Relaxed structures from a DFT study of Al on In's site at the antiphase boundary on (110) in InAs (F-43m)

They can include metastable forms and reference structures, such as a clean host or a free molecule. Learned potentials proposed many of the starting structures, and made any amorphous part.

A guest at one site (AlAs64In63), relaxed in r2SCAN:
128
Lattice="8.6396 -6.1091 0 8.6396 6.1091 0 0 0 34.6394" pbc="T T T"
As 4.326 -1.233 1.022
As 8.64 -1.24 1.02
As 12.954 -1.233 1.022
As 8.64 4.87 1.039
In 6.48 -2.769 1.086
In 10.801 -2.769 1.086
In 6.477 3.348 1.094
In 10.804 3.348 1.094
In 8.64 -5.823 3.196
As 6.475 -4.305 3.247
As 10.806 -4.305 3.247
In 4.34 0.294 3.178
In 8.64 0.294 3.169
In 12.941 0.294 3.178
As 6.494 1.838 3.273
As 10.787 1.838 3.273
As 4.341 -1.24 5.325
As 8.64 -1.227 5.322
As 12.939 -1.24 5.325
In 6.498 -2.771 5.412
In 10.782 -2.771 5.412
In 6.488 3.395 5.436
In 10.792 3.396 5.436
As 8.64 4.966 5.431
Al 8.641 -5.894 7.503
As 6.569 -4.463 7.524
As 10.712 -4.463 7.524
As 6.464 1.722 7.539
As 10.818 1.723 7.539
In 4.302 0.13 7.584
In 8.641 0.149 7.581
In 12.979 0.13 7.584
In 8.64 4.553 9.517
As 6.501 -3.286 9.686
As 10.778 -3.287 9.686
In 4.328 -1.706 9.652
In 8.64 -1.678 9.659
In 12.951 -1.706 9.651
As 6.514 2.892 9.694
As 10.765 2.892 9.694
In 2.155 1.192 11.834
In 6.49 1.231 11.819
In 10.791 1.23 11.82
In 15.126 1.193 11.833
As 4.337 -0.306 11.901
As 8.64 -0.303 11.917
As 12.944 -0.306 11.901
As 8.64 5.781 11.878
As 6.479 -3.349 13.982
As 10.801 -3.348 13.982
As 6.476 2.769 13.986
As 10.804 2.769 13.986
In 4.326 -1.812 14.066
In 8.64 -1.822 14.071
In 12.954 -1.812 14.066
In 8.64 4.288 14.053
As 4.321 -0.288 16.223
As 8.64 -0.288 16.222
As 12.959 -0.288 16.223
In 2.16 1.239 16.152
In 6.48 1.241 16.152
In 10.8 1.241 16.152
In 15.121 1.238 16.152
As 8.64 5.818 16.21
As 6.481 -3.343 18.317
As 10.799 -3.343 18.317
As 6.481 2.767 18.318
As 10.8 2.767 18.318
In 4.321 -1.815 18.387
In 8.64 -1.814 18.387
In 12.959 -1.815 18.387
In 8.64 4.296 18.38
In 2.16 1.236 20.469
In 6.481 1.237 20.47
In 10.8 1.237 20.47
In 15.12 1.236 20.469
As 4.321 -0.29 20.556
As 8.64 -0.29 20.557
As 12.96 -0.29 20.556
As 8.64 5.818 20.553
As 6.48 -3.363 22.631
As 10.8 -3.363 22.631
As 6.48 2.747 22.632
As 10.8 2.747 22.632
In 4.321 -1.843 22.714
In 8.64 -1.844 22.715
In 12.96 -1.843 22.714
In 8.64 4.266 22.713
As 4.321 -0.198 24.852
As 8.64 -0.198 24.852
As 12.96 -0.198 24.852
In 2.16 1.381 24.898
In 6.48 1.382 24.898
In 10.8 1.382 24.898
In 15.12 1.381 24.898
As 8.64 5.911 24.853
In 6.481 -2.91 26.983
In 10.8 -2.91 26.983
As 4.321 -1.33 27.031
As 8.64 -1.329 27.031
As 12.96 -1.33 27.031
In 6.48 3.2 26.984
In 10.8 3.2 26.984
As 8.64 4.779 27.033
In 8.64 -5.795 29.171
As 6.481 -4.274 29.25
As 10.8 -4.274 29.25
In 4.321 0.316 29.167
In 8.64 0.317 29.167
In 12.96 0.316 29.167
As 6.48 1.836 29.252
As 10.8 1.836 29.252
As 4.321 -1.238 31.326
As 8.64 -1.235 31.327
As 12.959 -1.238 31.326
As 8.64 4.873 31.335
In 6.482 -2.764 31.41
In 10.799 -2.764 31.41
In 6.481 3.346 31.414
In 10.8 3.346 31.414
In 8.64 -5.822 33.507
In 4.323 0.289 33.493
In 8.64 0.29 33.496
In 12.958 0.289 33.493
As 6.48 -4.295 33.562
As 10.8 -4.295 33.562
As 6.48 1.819 33.569
As 10.8 1.819 33.569

A guest at one site (AlAs64In63), relaxed in r2SCAN:
128
Lattice="8.6396 -6.1091 0 8.6396 6.1091 0 0 0 34.6394" pbc="T T T"
As 8.633 -1.257 1.025
As 12.968 -1.257 1.025
As 4.31 -1.225 1.036
As 8.652 4.884 1.036
In 6.461 -2.773 1.105
In 10.8 -2.773 1.136
In 6.5 3.336 1.105
In 10.8 3.342 1.088
In 8.655 -5.796 3.188
In 4.306 0.313 3.188
In 8.663 0.253 3.188
In 12.938 0.253 3.188
As 10.8 1.809 3.249
As 6.461 -4.321 3.261
As 6.5 1.788 3.261
As 10.8 -4.228 3.374
As 8.763 -1.318 5.316
As 12.839 -1.318 5.316
As 4.344 -1.237 5.314
As 8.617 4.872 5.314
In 6.522 -2.747 5.397
Al 10.801 -2.739 5.383
In 6.44 3.362 5.397
In 10.801 3.373 5.396
As 10.8 -4.3 7.398
In 8.672 -5.932 7.547
As 6.473 -4.404 7.511
In 4.289 0.177 7.547
As 6.488 1.705 7.511
As 10.8 1.722 7.522
In 8.657 0.122 7.551
In 12.944 0.122 7.551
As 10.8 -3.245 9.635
In 4.302 -1.651 9.632
In 8.63 -1.678 9.644
In 12.971 -1.678 9.644
In 8.659 4.458 9.632
As 6.458 -3.248 9.678
As 6.503 2.861 9.678
As 10.8 2.857 9.697
In 2.161 1.218 11.789
In 6.488 1.222 11.82
In 10.8 1.207 11.827
In 15.113 1.222 11.82
As 4.324 -0.296 11.904
As 8.638 -0.31 11.908
As 12.962 -0.31 11.908
As 8.637 5.813 11.904
As 6.478 -3.339 13.983
As 10.8 -3.344 13.962
As 6.483 2.77 13.983
As 10.8 2.77 13.98
In 4.32 -1.809 14.065
In 8.641 -1.817 14.071
In 12.96 -1.817 14.071
In 8.641 4.3 14.065
In 2.161 1.246 16.139
As 4.321 -0.282 16.22
As 8.642 -0.285 16.222
As 12.959 -0.285 16.222
In 6.483 1.244 16.151
In 10.8 1.247 16.151
In 15.118 1.244 16.151
As 8.64 5.827 16.22
As 6.48 -3.338 18.317
As 10.8 -3.34 18.311
As 6.481 2.771 18.317
As 10.8 2.771 18.318
In 4.321 -1.809 18.387
In 8.641 -1.811 18.388
In 12.959 -1.811 18.388
In 8.641 4.3 18.387
In 2.161 1.242 20.468
In 6.481 1.241 20.471
In 10.8 1.241 20.471
In 15.119 1.241 20.471
As 4.321 -0.285 20.558
As 8.641 -0.287 20.558
As 12.96 -0.287 20.558
As 8.64 5.824 20.558
As 6.48 -3.36 22.635
As 10.8 -3.361 22.634
As 6.481 2.749 22.635
As 10.8 2.749 22.635
In 4.32 -1.839 22.717
In 8.641 -1.841 22.718
In 12.96 -1.841 22.718
In 8.641 4.27 22.717
As 4.321 -0.195 24.856
As 8.641 -0.197 24.857
As 12.96 -0.197 24.857
In 2.161 1.385 24.904
In 6.481 1.384 24.902
In 10.8 1.384 24.902
In 15.119 1.384 24.902
As 8.64 5.914 24.856
In 6.479 -2.909 26.989
In 10.8 -2.91 26.995
As 4.32 -1.327 27.036
As 8.64 -1.33 27.036
As 12.96 -1.33 27.036
In 6.482 3.201 26.989
In 10.8 3.201 26.988
As 8.641 4.782 27.036
In 8.641 -5.793 29.175
In 4.32 0.316 29.175
In 8.641 0.314 29.174
In 12.959 0.314 29.174
As 6.479 -4.275 29.257
As 10.8 -4.272 29.267
As 6.482 1.835 29.257
As 10.8 1.836 29.256
As 4.32 -1.236 31.335
As 8.64 -1.242 31.332
As 12.961 -1.242 31.332
As 8.642 4.873 31.335
In 6.477 -2.766 31.419
In 10.8 -2.768 31.436
In 6.484 3.343 31.419
In 10.8 3.343 31.42
In 8.639 -5.819 33.504
In 4.322 0.29 33.504
In 8.639 0.278 33.503
In 12.961 0.278 33.503
As 6.474 -4.294 33.573
As 10.8 -4.293 33.598
As 6.486 1.815 33.573
As 10.8 1.807 33.57

A guest at one site (AlAs64In63), relaxed in r2SCAN:
128
Lattice="8.6396 -6.1091 0 8.6396 6.1091 0 0 0 34.6394" pbc="T T T"
As 4.34 -1.262 1.023
As 12.941 -1.262 1.023
As 8.64 -1.246 1.011
In 6.501 -2.801 1.102
In 10.779 -2.801 1.102
In 6.499 3.375 1.11
In 10.781 3.375 1.109
As 8.64 4.957 1.144
Al 8.64 -5.818 3.17
As 6.596 -4.388 3.24
As 10.684 -4.388 3.239
In 4.287 0.285 3.158
In 8.64 0.291 3.155
In 12.993 0.285 3.157
As 6.463 1.807 3.244
As 10.817 1.807 3.244
As 8.64 4.964 5.187
As 4.342 -1.245 5.299
As 8.64 -1.225 5.308
As 12.938 -1.245 5.299
In 6.504 -2.774 5.366
In 10.777 -2.775 5.367
In 6.497 3.402 5.366
In 10.784 3.401 5.366
In 8.64 -5.978 7.517
As 6.476 -4.401 7.511
As 10.805 -4.402 7.511
As 6.492 1.747 7.502
As 10.788 1.746 7.502
In 4.344 0.146 7.553
In 12.937 0.146 7.553
In 8.64 0.153 7.568
In 4.329 -1.67 9.642
In 8.64 -1.679 9.641
In 12.952 -1.67 9.642
In 8.64 4.438 9.621
As 6.481 -3.261 9.685
As 10.8 -3.261 9.685
As 6.478 2.864 9.689
As 10.803 2.864 9.688
In 2.161 1.209 11.825
In 6.481 1.212 11.823
In 10.8 1.213 11.823
In 15.12 1.209 11.826
As 4.323 -0.309 11.911
As 8.641 -0.31 11.908
As 12.958 -0.309 11.911
As 8.641 5.799 11.894
As 6.482 -3.345 13.984
As 10.8 -3.346 13.984
As 6.481 2.765 13.983
As 10.8 2.765 13.984
In 4.322 -1.819 14.073
In 8.641 -1.817 14.072
In 12.96 -1.819 14.072
In 8.641 4.292 14.062
As 4.321 -0.288 16.225
As 8.641 -0.288 16.225
As 12.96 -0.288 16.225
In 2.16 1.239 16.154
In 6.481 1.241 16.154
In 10.8 1.241 16.154
In 15.121 1.24 16.154
As 8.641 5.819 16.219
As 6.481 -3.343 18.321
As 10.8 -3.343 18.321
As 6.481 2.767 18.321
As 10.801 2.767 18.321
In 4.322 -1.814 18.392
In 8.641 -1.814 18.392
In 12.96 -1.814 18.392
In 8.641 4.295 18.389
In 2.161 1.238 20.475
In 6.481 1.239 20.475
In 10.8 1.239 20.475
In 15.121 1.238 20.475
As 4.321 -0.289 20.562
As 8.641 -0.289 20.561
As 12.96 -0.289 20.562
As 8.641 5.819 20.561
As 6.481 -3.362 22.638
As 10.8 -3.362 22.638
As 6.481 2.749 22.638
As 10.801 2.749 22.638
In 4.322 -1.841 22.722
In 8.641 -1.841 22.721
In 12.96 -1.841 22.722
In 8.641 4.269 22.724
As 4.321 -0.196 24.859
As 8.64 -0.195 24.858
As 12.96 -0.196 24.859
In 2.161 1.384 24.906
In 6.48 1.385 24.906
In 10.8 1.385 24.906
In 15.12 1.384 24.906
As 8.64 5.913 24.865
In 6.482 -2.906 26.991
In 10.799 -2.906 26.991
As 4.321 -1.327 27.039
As 8.64 -1.325 27.039
As 12.959 -1.327 27.039
In 6.48 3.203 26.993
In 10.8 3.203 26.993
As 8.64 4.782 27.046
In 8.64 -5.793 29.191
In 4.323 0.32 29.176
In 8.64 0.321 29.177
In 12.957 0.32 29.176
As 6.48 -4.273 29.257
As 10.8 -4.273 29.257
As 6.481 1.843 29.263
As 10.8 1.843 29.263
As 4.327 -1.23 31.337
As 8.64 -1.239 31.332
As 12.954 -1.231 31.337
In 6.479 -2.766 31.419
In 10.801 -2.766 31.419
In 6.478 3.354 31.425
In 10.802 3.354 31.425
As 8.64 4.879 31.361
In 8.64 -5.823 33.542
In 4.341 0.289 33.512
In 8.64 0.294 33.494
In 12.94 0.289 33.512
As 6.473 -4.305 33.566
As 10.808 -4.305 33.566
As 6.493 1.837 33.584
As 10.788 1.837 33.584

A guest at one site (AlAs64In63), relaxed in r2SCAN:
128
Lattice="8.6396 -6.1091 0 8.6396 6.1091 0 0 0 34.6394" pbc="T T T"
As 4.339 -1.25 1.007
As 8.758 -1.337 1.007
As 12.843 -1.337 1.007
As 8.622 4.859 1.007
In 6.514 -2.773 1.076
Al 10.8 -2.769 1.06
In 6.447 3.336 1.076
In 10.8 3.342 1.078
In 8.66 -5.785 3.123
As 10.8 -4.205 3.101
In 4.301 0.324 3.123
In 8.662 0.254 3.129
In 12.938 0.254 3.129
As 6.46 -4.317 3.226
As 6.501 1.792 3.226
As 10.8 1.809 3.238
In 10.8 -2.745 5.342
As 4.308 -1.197 5.284
As 8.634 -1.232 5.302
As 12.967 -1.232 5.302
As 8.654 4.912 5.283
In 6.46 -2.736 5.368
In 6.501 3.373 5.368
In 10.8 3.377 5.385
As 6.475 -4.377 7.511
As 10.8 -4.386 7.494
As 6.486 1.732 7.511
As 10.8 1.726 7.514
In 8.637 -5.958 7.559
In 8.639 0.146 7.562
In 12.961 0.146 7.562
In 4.324 0.151 7.559
In 4.321 -1.668 9.645
In 8.64 -1.671 9.646
In 12.961 -1.671 9.646
In 8.64 4.441 9.645
As 10.8 -3.25 9.675
As 6.479 -3.249 9.692
As 6.482 2.86 9.692
As 10.8 2.86 9.692
In 2.161 1.216 11.82
In 6.482 1.214 11.829
In 10.8 1.215 11.829
In 15.119 1.214 11.829
As 4.32 -0.304 11.912
As 8.641 -0.307 11.913
As 12.959 -0.307 11.913
As 8.641 5.805 11.912
As 6.48 -3.341 13.989
As 10.8 -3.343 13.985
As 6.481 2.768 13.989
As 10.8 2.768 13.989
In 4.32 -1.814 14.075
In 8.641 -1.815 14.076
In 12.96 -1.815 14.076
In 8.641 4.295 14.075
As 4.321 -0.285 16.229
As 8.641 -0.286 16.23
As 12.96 -0.286 16.23
In 2.161 1.243 16.157
In 6.481 1.243 16.159
In 10.8 1.243 16.159
In 15.119 1.243 16.159
As 8.64 5.824 16.229
As 6.48 -3.34 18.326
As 10.8 -3.341 18.326
As 6.481 2.769 18.326
As 10.8 2.769 18.326
In 4.32 -1.811 18.396
In 8.641 -1.812 18.396
In 12.96 -1.812 18.396
In 8.641 4.298 18.396
In 2.161 1.24 20.482
In 6.481 1.24 20.479
In 10.8 1.24 20.479
In 15.12 1.24 20.479
As 4.321 -0.287 20.566
As 8.641 -0.288 20.566
As 12.96 -0.288 20.566
As 8.64 5.822 20.566
As 6.48 -3.361 22.642
As 10.8 -3.361 22.647
As 6.481 2.749 22.642
As 10.8 2.749 22.642
In 4.321 -1.84 22.726
In 8.641 -1.841 22.726
In 12.96 -1.841 22.726
In 8.641 4.269 22.726
As 4.321 -0.194 24.864
As 8.641 -0.197 24.864
As 12.959 -0.197 24.864
In 2.161 1.386 24.918
In 6.482 1.384 24.91
In 10.8 1.385 24.91
In 15.119 1.384 24.91
As 8.64 5.915 24.864
In 6.477 -2.907 26.995
In 10.8 -2.91 27.011
As 4.32 -1.324 27.044
As 8.64 -1.33 27.042
As 12.961 -1.33 27.042
In 6.484 3.203 26.995
In 10.8 3.203 26.996
As 8.641 4.785 27.044
In 8.639 -5.786 29.181
In 4.323 0.323 29.181
In 8.639 0.313 29.18
In 12.961 0.313 29.18
As 6.475 -4.269 29.263
As 10.8 -4.27 29.285
As 6.486 1.84 29.263
As 10.8 1.832 29.26
As 8.634 -1.251 31.333
As 12.967 -1.251 31.333
As 4.31 -1.219 31.346
As 8.651 4.89 31.346
In 6.462 -2.765 31.431
In 6.5 3.344 31.431
In 10.8 3.349 31.416
In 10.8 -2.766 31.455
In 8.657 -5.794 33.514
In 4.304 0.315 33.514
In 8.662 0.252 33.513
In 12.939 0.252 33.513
As 6.461 -4.319 33.57
As 6.5 1.79 33.57
As 10.8 1.809 33.56
As 10.8 -4.221 33.675
